Relaxed structures: Pnma NaMgF3(010) on I-4 Cu2ZnSnS4(100)

2 cells of NaMgF3(010) on 1 of Cu2ZnSnS4(100), with [001] along [010]; the film is strained by +2.4% and −1.1% in the plane and −0.2% along its normal. The learned potential PET-MAD placed the film on the substrate, for up to three pairs of terminations. DFT then relaxed up to 6 Å on each side of the interface, with the rest of the substrate held and the rest of the film rigid, and the same atoms of each slab alone.

The interface (18 Cu, 60 F, 20 Mg, 20 Na, 36 S, 9 Sn and 9 Zn atoms), relaxed in r2SCAN+rVV10:
172
Lattice="5.3958 0 0 0 10.7689 0 0 0 57.6" pbc="T T F"
S 1.843 4.797 6.986
S 3.369 6.274 7.09
Sn 2.123 8.341 8.2
Zn 5.387 5.524 8.376
Cu 2.264 3.329 8.575
Cu 0.347 10.395 8.965
S 1.499 1.409 9.508
S 4.068 4.079 9.661
S 4.008 9.297 9.673
S 1.252 6.74 9.884
Cu 2.706 5.37 10.979
Zn 2.773 10.751 10.972
Sn 0.036 2.68 11.063
Cu 5.345 8.118 11.126
S 4.066 6.667 12.331
S 1.294 9.521 12.341
S 1.458 4.083 12.44
S 4.011 1.289 12.457
Cu 0 0 13.736
Cu 2.698 2.692 13.736
Zn 0 5.385 13.736
Sn 2.698 8.077 13.736
S 1.393 1.3 15.007
S 3.968 4.085 15.041
S 4.125 9.469 15.129
S 1.305 6.684 15.164
Zn 2.698 0 16.434
Sn 0 2.692 16.434
Cu 2.698 5.385 16.434
Cu 0 8.077 16.434
S 4.091 6.684 17.704
S 1.27 9.469 17.739
S 1.428 4.085 17.827
S 4.003 1.3 17.861
Cu 0 0 19.132
Cu 2.698 2.692 19.132
Zn 0 5.385 19.132
Sn 2.698 8.077 19.132
S 1.393 1.3 20.402
S 3.968 4.085 20.437
S 4.125 9.469 20.525
S 1.305 6.684 20.559
Zn 2.698 0 21.83
Sn 0 2.692 21.83
Cu 2.698 5.385 21.83
Cu 0 8.077 21.83
S 4.091 6.684 23.1
S 1.27 9.469 23.135
S 1.428 4.085 23.223
S 4.003 1.3 23.257
Cu 0 0 24.528
Cu 2.698 2.692 24.528
Zn 0 5.385 24.528
Sn 2.698 8.077 24.528
S 1.398 1.274 25.802
S 3.923 4.104 25.831
S 1.322 6.684 25.943
S 4.118 9.499 25.929
Sn 5.339 2.659 27.158
Cu 0.068 8.143 27.191
Cu 2.713 5.451 27.29
Zn 2.609 10.695 27.272
S 4.171 6.781 28.445
S 1.311 4.085 28.526
S 1.451 9.261 28.648
S 3.89 1.366 28.721
Cu 5.291 10.591 29.25
Cu 3.028 3.197 29.61
Zn 0.02 5.484 29.882
Sn 3.328 8.349 30.212
S 3.514 4.674 31.127
S 2.007 6.187 31.095
F 5.21 2.441 33.133
F 5.266 7.825 33.052
F 0.229 10.529 33.059
F 0.255 5.098 33.433
Mg 1.283 1.286 33.606
Mg 1.351 6.669 33.629
Mg 4.186 9.366 33.583
Mg 4.11 3.971 33.654
F 2.877 0.07 33.802
F 2.624 8.168 33.824
F 2.546 2.751 33.882
F 2.892 5.466 34.078
Na 3.962 1.477 35.376
Na 1.423 4.207 35.4
Na 1.511 9.54 35.402
F 0.833 1.069 35.474
F 4.592 3.711 35.52
F 0.863 6.658 35.509
Na 4.004 6.886 35.457
F 4.628 9.218 35.462
F 2.978 0.165 36.958
F 2.449 2.862 36.98
F 2.983 5.553 37.007
F 2.516 8.246 36.985
Mg 1.37 1.265 37.375
Mg 4.068 3.943 37.384
Mg 1.389 6.661 37.387
Mg 4.097 9.354 37.379
F 0.278 5.068 37.734
F 5.174 2.363 37.792
F 5.192 7.773 37.785
F 0.286 10.449 37.775
Na 4.14 1.01 39.275
F 1.901 1.437 39.275
Na 1.324 3.701 39.274
F 3.561 4.132 39.275
Na 4.14 6.394 39.275
F 1.901 6.821 39.275
Na 1.324 9.086 39.274
F 3.561 9.517 39.275
F 5.173 2.377 40.782
F 0.288 5.071 40.784
F 5.173 7.762 40.782
F 0.288 10.455 40.784
Mg 1.383 1.282 41.159
Mg 4.08 3.975 41.159
Mg 1.383 6.666 41.159
Mg 4.08 9.359 41.159
F 2.987 0.186 41.534
F 2.475 2.879 41.532
F 2.987 5.571 41.534
F 2.475 8.263 41.532
F 0.864 1.124 43.042
Na 4.022 1.553 43.043
F 4.598 3.816 43.043
Na 1.438 4.244 43.042
F 0.864 6.509 43.042
Na 4.022 6.937 43.043
F 4.598 9.2 43.043
Na 1.438 9.629 43.042
F 2.987 0.185 44.55
F 2.473 2.878 44.553
F 2.987 5.569 44.55
F 2.473 8.263 44.553
Mg 1.381 1.28 44.927
Mg 4.079 3.973 44.927
Mg 1.381 6.664 44.927
Mg 4.079 9.358 44.927
F 5.172 2.377 45.304
F 0.288 5.069 45.303
F 5.172 7.761 45.304
F 0.288 10.453 45.303
Na 4.137 1.017 46.809
F 1.888 1.437 46.823
Na 1.323 3.708 46.806
F 3.571 4.134 46.823
Na 4.137 6.402 46.809
F 1.888 6.822 46.823
Na 1.323 9.092 46.806
F 3.571 9.519 46.823
F 5.155 2.358 48.355
F 0.304 5.051 48.355
F 5.155 7.742 48.355
F 0.304 10.436 48.355
Mg 1.397 1.285 48.729
Mg 4.065 3.979 48.729
Mg 1.397 6.669 48.729
Mg 4.065 9.363 48.729
F 3.014 0.212 49.079
F 2.447 2.903 49.077
F 3.014 5.597 49.079
F 2.447 8.288 49.077
Na 4.193 1.565 50.438
Na 1.266 4.257 50.44
Na 4.193 6.95 50.438
Na 1.266 9.641 50.44
F 0.96 1.107 50.62
F 4.499 3.799 50.621
F 0.96 6.492 50.62
F 4.499 9.183 50.621

The strained slab of Pnma NaMgF3(010) alone (60 F, 20 Mg and 20 Na atoms), relaxed in r2SCAN+rVV10:
100
Lattice="5.3958 0 0 0 10.7689 0 0 0 30.72" pbc="T T F"
F 5.25 2.45 6.66
F 0.228 5.144 6.657
F 5.249 7.834 6.66
F 0.228 10.528 6.655
Mg 1.318 1.286 7.079
Mg 4.162 3.979 7.079
Mg 1.318 6.672 7.08
Mg 4.162 9.364 7.08
F 2.882 0.072 7.302
F 2.597 2.764 7.302
F 2.882 5.456 7.301
F 2.597 8.149 7.303
Na 4.005 1.487 8.844
Na 1.476 4.178 8.842
Na 4.006 6.869 8.842
Na 1.478 9.565 8.847
F 0.872 1.125 8.953
F 4.607 3.82 8.953
F 0.872 6.508 8.954
F 4.609 9.205 8.954
F 2.993 0.172 10.431
F 2.485 2.865 10.433
F 2.995 5.557 10.431
F 2.486 8.249 10.433
Mg 1.391 1.267 10.843
Mg 4.089 3.96 10.844
Mg 1.391 6.651 10.843
Mg 4.089 9.343 10.843
F 5.189 2.374 11.229
F 0.29 5.066 11.231
F 5.191 7.759 11.229
F 0.29 10.451 11.23
Na 4.149 1.009 12.734
F 1.91 1.435 12.734
Na 1.333 3.7 12.734
F 3.57 4.131 12.734
Na 4.149 6.393 12.734
F 1.91 6.82 12.734
Na 1.333 9.085 12.734
F 3.57 9.515 12.734
F 5.182 2.376 14.242
F 0.297 5.069 14.243
F 5.182 7.761 14.242
F 0.297 10.454 14.243
Mg 1.391 1.28 14.618
Mg 4.089 3.974 14.618
Mg 1.391 6.665 14.618
Mg 4.089 9.358 14.618
F 2.996 0.185 14.993
F 2.484 2.878 14.991
F 2.996 5.57 14.993
F 2.484 8.262 14.991
F 0.873 1.123 16.501
Na 4.031 1.552 16.502
F 4.607 3.815 16.502
Na 1.447 4.243 16.501
F 0.873 6.508 16.501
Na 4.031 6.936 16.502
F 4.607 9.199 16.502
Na 1.447 9.627 16.501
F 2.996 0.184 18.01
F 2.482 2.877 18.013
F 2.996 5.568 18.01
F 2.482 8.262 18.013
Mg 1.39 1.278 18.386
Mg 4.088 3.972 18.386
Mg 1.39 6.663 18.386
Mg 4.088 9.357 18.386
F 5.181 2.375 18.763
F 0.297 5.068 18.762
F 5.181 7.76 18.763
F 0.297 10.452 18.762
Na 4.146 1.016 20.268
F 1.897 1.436 20.282
Na 1.332 3.707 20.265
F 3.58 4.133 20.282
Na 4.146 6.401 20.268
F 1.897 6.821 20.282
Na 1.332 9.091 20.265
F 3.58 9.518 20.282
F 5.165 2.357 21.814
F 0.314 5.05 21.814
F 5.165 7.741 21.814
F 0.314 10.435 21.814
Mg 1.406 1.284 22.188
Mg 4.074 3.977 22.189
Mg 1.406 6.668 22.188
Mg 4.074 9.362 22.189
F 3.023 0.211 22.538
F 2.456 2.902 22.536
F 3.023 5.596 22.538
F 2.456 8.287 22.536
Na 4.202 1.564 23.898
Na 1.275 4.256 23.899
Na 4.202 6.949 23.898
Na 1.275 9.64 23.899
F 0.969 1.106 24.079
F 4.508 3.798 24.08
F 0.969 6.49 24.079
F 4.508 9.182 24.08

The interface (18 Cu, 60 F, 20 Mg, 20 Na, 36 S, 9 Sn and 9 Zn atoms), relaxed in r2SCAN+rVV10:
172
Lattice="5.3958 0 0 0 10.7689 0 0 0 57.6" pbc="T T F"
S 1.429 9.623 6.619
S 3.938 6.584 6.684
Sn 2.661 8.156 7.933
Cu 0.255 10.191 8.326
Zn 5.148 5.97 8.383
Cu 2.686 2.675 9.151
S 1.24 1.166 9.477
S 4.138 4.163 9.529
S 1.423 6.748 9.627
S 4.058 9.38 9.608
Cu 2.729 5.372 10.904
Cu 0.019 8.05 10.888
Zn 2.709 10.719 10.902
Sn 0.029 2.676 10.992
S 4.102 6.687 12.204
S 1.262 9.462 12.242
S 1.463 4.11 12.338
S 3.975 1.28 12.367
Cu 0 0 13.63
Cu 2.698 2.692 13.63
Zn 0 5.385 13.63
Sn 2.698 8.077 13.63
S 1.393 1.3 14.901
S 3.968 4.085 14.935
S 4.125 9.469 15.023
S 1.305 6.684 15.058
Zn 2.698 0 16.328
Sn 0 2.692 16.328
Cu 2.698 5.385 16.328
Cu 0 8.077 16.328
S 4.091 6.684 17.599
S 1.27 9.469 17.633
S 1.428 4.085 17.721
S 4.003 1.3 17.756
Cu 0 0 19.026
Cu 2.698 2.692 19.026
Zn 0 5.385 19.026
Sn 2.698 8.077 19.026
S 1.393 1.3 20.296
S 3.968 4.085 20.331
S 4.125 9.469 20.419
S 1.305 6.684 20.453
Zn 2.698 0 21.724
Sn 0 2.692 21.724
Cu 2.698 5.385 21.724
Cu 0 8.077 21.724
S 4.091 6.684 22.994
S 1.27 9.469 23.029
S 1.428 4.085 23.117
S 4.003 1.3 23.151
Cu 0 0 24.422
Cu 2.698 2.692 24.422
Zn 0 5.385 24.422
Sn 2.698 8.077 24.422
S 1.434 1.27 25.688
S 3.931 4.111 25.714
S 1.284 6.693 25.847
S 4.146 9.461 25.811
Sn 5.352 2.649 27.035
Cu 2.648 5.365 27.137
Cu 5.381 8.063 27.18
Zn 2.716 10.723 27.161
S 3.95 6.763 28.397
S 1.369 9.382 28.441
S 1.259 4.122 28.493
S 4.17 1.17 28.606
Cu 2.717 2.667 28.968
Zn 0.25 5.938 29.558
Cu 5.193 10.217 29.707
Sn 2.749 8.168 30.135
S 1.395 6.605 31.278
S 4.041 9.625 31.431
F 0.108 0.39 33.539
F 1.966 2.992 33.535
F 0.005 5.565 33.551
F 1.91 8.417 33.562
Na 5.15 7.883 33.669
Na 2.255 10.64 33.676
Na 5.185 2.607 33.756
Na 2.234 5.209 33.762
F 3.399 1.165 35.113
F 3.404 6.57 35.1
F 4.024 9.248 35.091
F 3.982 3.862 35.16
Mg 5.045 0.122 35.424
Mg 2.363 2.792 35.446
Mg 2.371 8.213 35.433
Mg 5.022 5.495 35.457
F 0.72 1.75 35.816
F 1.271 4.422 35.806
F 0.735 7.109 35.776
F 1.285 9.827 35.813
F 2.85 8.045 37.342
Na 5.108 8.463 37.334
F 4.552 10.733 37.341
Na 2.306 0.379 37.36
F 2.847 2.651 37.353
Na 5.089 3.07 37.364
F 4.543 5.361 37.355
Na 2.293 5.771 37.355
F 0.744 1.726 38.87
F 1.255 4.417 38.871
F 0.744 7.11 38.87
F 1.255 9.801 38.871
Mg 5.046 0.128 39.246
Mg 2.349 2.821 39.246
Mg 5.046 5.513 39.246
Mg 2.349 8.206 39.246
F 3.441 1.224 39.619
F 3.954 3.917 39.622
F 3.441 6.609 39.619
F 3.954 9.301 39.622
F 0.169 0.287 41.13
Na 4.988 2.55 41.13
F 1.83 2.979 41.13
Na 2.404 5.243 41.13
F 0.169 5.672 41.13
Na 4.988 7.935 41.13
F 1.83 8.363 41.13
Na 2.404 10.628 41.13
F 3.44 1.225 42.641
F 3.953 3.918 42.638
F 3.44 6.609 42.641
F 3.953 9.303 42.638
Mg 5.045 0.13 43.014
Mg 2.348 2.823 43.014
Mg 5.045 5.514 43.014
Mg 2.348 8.208 43.014
F 0.743 1.726 43.391
F 1.254 4.419 43.39
F 0.743 7.111 43.391
F 1.254 9.803 43.39
Na 2.29 0.402 44.898
F 2.867 2.666 44.899
Na 5.107 3.093 44.899
F 4.528 5.355 44.899
Na 2.29 5.786 44.898
F 2.867 8.051 44.899
Na 5.107 8.478 44.899
F 4.528 10.74 44.899
F 0.751 1.729 46.407
F 1.249 4.42 46.406
F 0.751 7.114 46.407
F 1.249 9.805 46.406
Mg 5.046 0.142 46.788
Mg 2.35 2.835 46.787
Mg 5.046 5.526 46.788
Mg 2.35 8.22 46.787
F 3.444 1.238 47.192
F 3.95 3.931 47.196
F 3.444 6.622 47.192
F 3.95 9.315 47.196
F 0.165 0.281 48.677
F 1.835 2.973 48.677
F 0.165 5.665 48.677
F 1.835 8.357 48.677
Na 4.964 2.606 48.776
Na 2.434 5.297 48.774
Na 4.964 7.99 48.776
Na 2.434 10.681 48.774
F 3.553 1.329 50.344
F 3.84 4.022 50.339
F 3.553 6.714 50.344
F 3.84 9.407 50.339
Mg 5.119 0.117 50.549
Mg 5.119 5.501 50.549
Mg 2.276 2.809 50.551
Mg 2.276 8.194 50.551
F 0.816 1.641 50.981
F 1.18 4.33 50.987
F 0.816 7.026 50.981
F 1.18 9.715 50.987

The strained slab of Pnma NaMgF3(010) alone (60 F, 20 Mg and 20 Na atoms), relaxed in r2SCAN+rVV10:
100
Lattice="5.3958 0 0 0 10.7689 0 0 0 30.72" pbc="T T F"
F 0.079 0.328 6.643
F 1.944 3.02 6.644
F 0.077 5.705 6.643
F 1.938 8.399 6.643
Na 5.18 2.559 6.812
Na 2.237 5.252 6.811
Na 5.173 7.936 6.815
Na 2.237 10.632 6.812
F 3.406 1.191 8.204
F 4.012 3.881 8.208
F 3.41 6.578 8.201
F 4.006 9.27 8.2
Mg 5.042 0.136 8.53
Mg 2.374 2.829 8.531
Mg 5.044 5.519 8.532
Mg 2.372 8.212 8.53
F 0.735 1.758 8.903
F 1.288 4.451 8.904
F 0.735 7.14 8.903
F 1.284 9.833 8.903
Na 2.307 0.401 10.447
F 2.861 2.675 10.441
Na 5.107 3.092 10.447
F 4.554 5.367 10.442
F 2.861 8.059 10.441
Na 5.11 8.478 10.447
F 4.554 10.75 10.441
Na 2.306 5.787 10.452
F 0.754 1.739 11.962
F 1.265 4.431 11.963
F 0.754 7.124 11.962
F 1.265 9.815 11.963
Mg 5.056 0.142 12.339
Mg 2.359 2.835 12.338
Mg 5.056 5.526 12.339
Mg 2.359 8.22 12.338
F 3.451 1.238 12.712
F 3.964 3.93 12.714
F 3.451 6.622 12.712
F 3.964 9.315 12.714
F 0.179 0.301 14.222
Na 4.998 2.564 14.223
F 1.84 2.993 14.222
Na 2.414 5.257 14.222
F 0.179 5.685 14.222
Na 4.998 7.948 14.223
F 1.84 8.377 14.222
Na 2.414 10.642 14.222
F 3.45 1.238 15.733
F 3.963 3.932 15.73
F 3.45 6.623 15.733
F 3.963 9.316 15.73
Mg 5.055 0.143 16.107
Mg 2.358 2.837 16.107
Mg 5.055 5.528 16.107
Mg 2.358 8.222 16.107
F 0.753 1.74 16.483
F 1.264 4.432 16.483
F 0.753 7.125 16.483
F 1.264 9.817 16.483
Na 2.3 0.415 17.991
F 2.877 2.68 17.991
Na 5.117 3.107 17.992
F 4.538 5.369 17.992
Na 2.3 5.8 17.991
F 2.877 8.065 17.991
Na 5.117 8.492 17.992
F 4.538 10.753 17.992
F 0.761 1.743 19.5
F 1.259 4.434 19.498
F 0.761 7.127 19.5
F 1.259 9.818 19.498
Mg 5.057 0.155 19.88
Mg 2.361 2.849 19.88
Mg 5.057 5.54 19.88
Mg 2.361 8.233 19.88
F 3.454 1.251 20.285
F 3.96 3.945 20.289
F 3.454 6.636 20.285
F 3.96 9.329 20.289
F 0.175 0.294 21.769
F 1.845 2.986 21.77
F 0.175 5.679 21.769
F 1.845 8.371 21.77
Na 4.974 2.619 21.869
Na 2.444 5.311 21.867
Na 4.974 8.004 21.869
Na 2.444 10.695 21.867
F 3.563 1.343 23.436
F 3.85 4.036 23.432
F 3.563 6.727 23.436
F 3.85 9.421 23.432
Mg 5.129 0.13 23.641
Mg 2.286 2.823 23.643
Mg 5.129 5.515 23.641
Mg 2.286 8.208 23.643
F 0.826 1.655 24.073
F 1.19 4.344 24.079
F 0.826 7.039 24.073
F 1.19 9.729 24.079

The interface (18 Cu, 60 F, 20 Mg, 20 Na, 36 S, 9 Sn and 9 Zn atoms), relaxed in r2SCAN+rVV10:
172
Lattice="5.3958 0 0 0 10.7689 0 0 0 57.6" pbc="T T F"
S 1.429 9.623 6.617
S 3.938 6.584 6.681
Sn 2.661 8.156 7.93
Cu 0.255 10.191 8.323
Zn 5.148 5.97 8.381
Cu 2.686 2.675 9.149
S 1.24 1.166 9.475
S 4.138 4.163 9.527
S 1.423 6.748 9.625
S 4.058 9.38 9.605
Cu 2.729 5.372 10.902
Cu 0.019 8.05 10.886
Zn 2.709 10.719 10.899
Sn 0.029 2.676 10.99
S 4.102 6.687 12.201
S 1.262 9.462 12.239
S 1.463 4.11 12.336
S 3.975 1.28 12.364
Cu 0 0 13.628
Cu 2.698 2.692 13.628
Zn 0 5.385 13.628
Sn 2.698 8.077 13.628
S 1.393 1.3 14.898
S 3.968 4.085 14.933
S 4.125 9.469 15.021
S 1.305 6.684 15.055
Zn 2.698 0 16.326
Sn 0 2.692 16.326
Cu 2.698 5.385 16.326
Cu 0 8.077 16.326
S 4.091 6.684 17.596
S 1.27 9.469 17.631
S 1.428 4.085 17.718
S 4.003 1.3 17.753
Cu 0 0 19.023
Cu 2.698 2.692 19.023
Zn 0 5.385 19.023
Sn 2.698 8.077 19.023
S 1.393 1.3 20.294
S 3.968 4.085 20.329
S 4.125 9.469 20.416
S 1.305 6.684 20.451
Zn 2.698 0 21.721
Sn 0 2.692 21.721
Cu 2.698 5.385 21.721
Cu 0 8.077 21.721
S 4.091 6.684 22.992
S 1.27 9.469 23.027
S 4.003 1.3 23.149
S 1.428 4.085 23.114
Cu 0 0 24.419
Cu 2.698 2.692 24.419
Zn 0 5.385 24.419
Sn 2.698 8.077 24.419
S 1.431 1.274 25.69
S 3.925 4.122 25.714
S 1.307 6.675 25.849
S 4.125 9.47 25.814
Sn 5.354 2.668 27.029
Cu 5.369 8.042 27.115
Cu 2.674 5.368 27.18
Zn 2.695 10.731 27.184
S 4.009 6.764 28.432
S 1.315 9.351 28.427
S 1.244 4.139 28.509
S 4.177 1.187 28.584
Cu 2.719 2.684 28.943
Zn 0.229 5.914 29.701
Cu 5.185 10.16 29.754
Sn 2.742 8.178 30.095
S 1.678 6.404 31.264
S 3.702 9.929 31.302
F 5.121 2.421 33.468
F 0.099 5.098 33.508
F 5.053 7.771 33.626
F 0.177 10.486 33.627
Mg 1.201 1.291 34
Mg 4.041 3.953 33.99
Mg 1.185 6.658 33.954
Mg 4.021 9.364 33.951
F 2.465 2.774 34.176
F 2.766 5.438 34.231
F 2.431 8.162 34.2
F 2.784 0.108 34.262
Na 3.878 6.897 35.71
Na 1.33 9.563 35.72
Na 3.875 1.466 35.794
F 4.506 3.773 35.848
Na 1.369 4.189 35.767
F 0.742 6.472 35.84
F 4.46 9.214 35.848
F 0.737 1.168 35.862
F 2.855 0.17 37.349
F 2.37 2.861 37.333
F 2.878 5.556 37.319
F 2.346 8.25 37.326
Mg 1.26 1.267 37.747
Mg 3.97 3.96 37.739
Mg 1.265 6.65 37.729
Mg 3.954 9.339 37.735
F 5.064 2.376 38.141
F 0.173 5.059 38.124
F 5.059 7.753 38.119
F 0.153 10.453 38.124
Na 4.021 1.009 39.63
F 1.781 1.436 39.63
Na 1.204 3.701 39.629
F 3.442 4.132 39.63
Na 4.021 6.394 39.63
F 1.781 6.821 39.63
Na 1.204 9.085 39.629
F 3.442 9.516 39.63
F 5.054 2.377 41.137
F 0.169 5.07 41.138
F 5.054 7.761 41.137
F 0.169 10.454 41.138
Mg 1.263 1.281 41.514
Mg 3.961 3.974 41.514
Mg 1.263 6.665 41.514
Mg 3.961 9.359 41.514
F 2.868 0.186 41.889
F 2.355 2.878 41.887
F 2.868 5.57 41.889
F 2.355 8.263 41.887
F 0.745 1.124 43.397
Na 3.902 1.552 43.398
F 4.479 3.815 43.398
Na 1.318 4.244 43.397
F 0.745 6.508 43.397
Na 3.902 6.937 43.398
F 4.479 9.2 43.398
Na 1.318 9.628 43.397
F 2.867 0.184 44.905
F 2.354 2.878 44.908
F 2.867 5.569 44.905
F 2.354 8.262 44.908
Mg 1.262 1.279 45.282
Mg 3.959 3.973 45.282
Mg 1.262 6.663 45.282
Mg 3.959 9.357 45.282
F 5.053 2.376 45.659
F 0.169 5.068 45.658
F 5.053 7.76 45.659
F 0.169 10.453 45.658
Na 4.017 1.017 47.164
F 1.769 1.437 47.178
Na 1.204 3.707 47.161
F 3.452 4.134 47.178
Na 4.017 6.401 47.164
F 1.769 6.821 47.178
Na 1.204 9.091 47.161
F 3.452 9.518 47.178
F 5.036 2.357 48.709
F 0.185 5.051 48.71
F 5.036 7.742 48.709
F 0.185 10.435 48.71
Mg 1.278 1.284 49.084
Mg 3.946 3.978 49.084
Mg 1.278 6.669 49.084
Mg 3.946 9.362 49.084
F 2.895 0.212 49.434
F 2.328 2.903 49.432
F 2.895 5.596 49.434
F 2.328 8.287 49.432
Na 4.074 1.565 50.793
Na 1.147 4.256 50.795
Na 4.074 6.949 50.793
Na 1.147 9.641 50.795
F 0.841 1.107 50.974
F 4.38 3.798 50.975
F 0.841 6.491 50.974
F 4.38 9.183 50.975
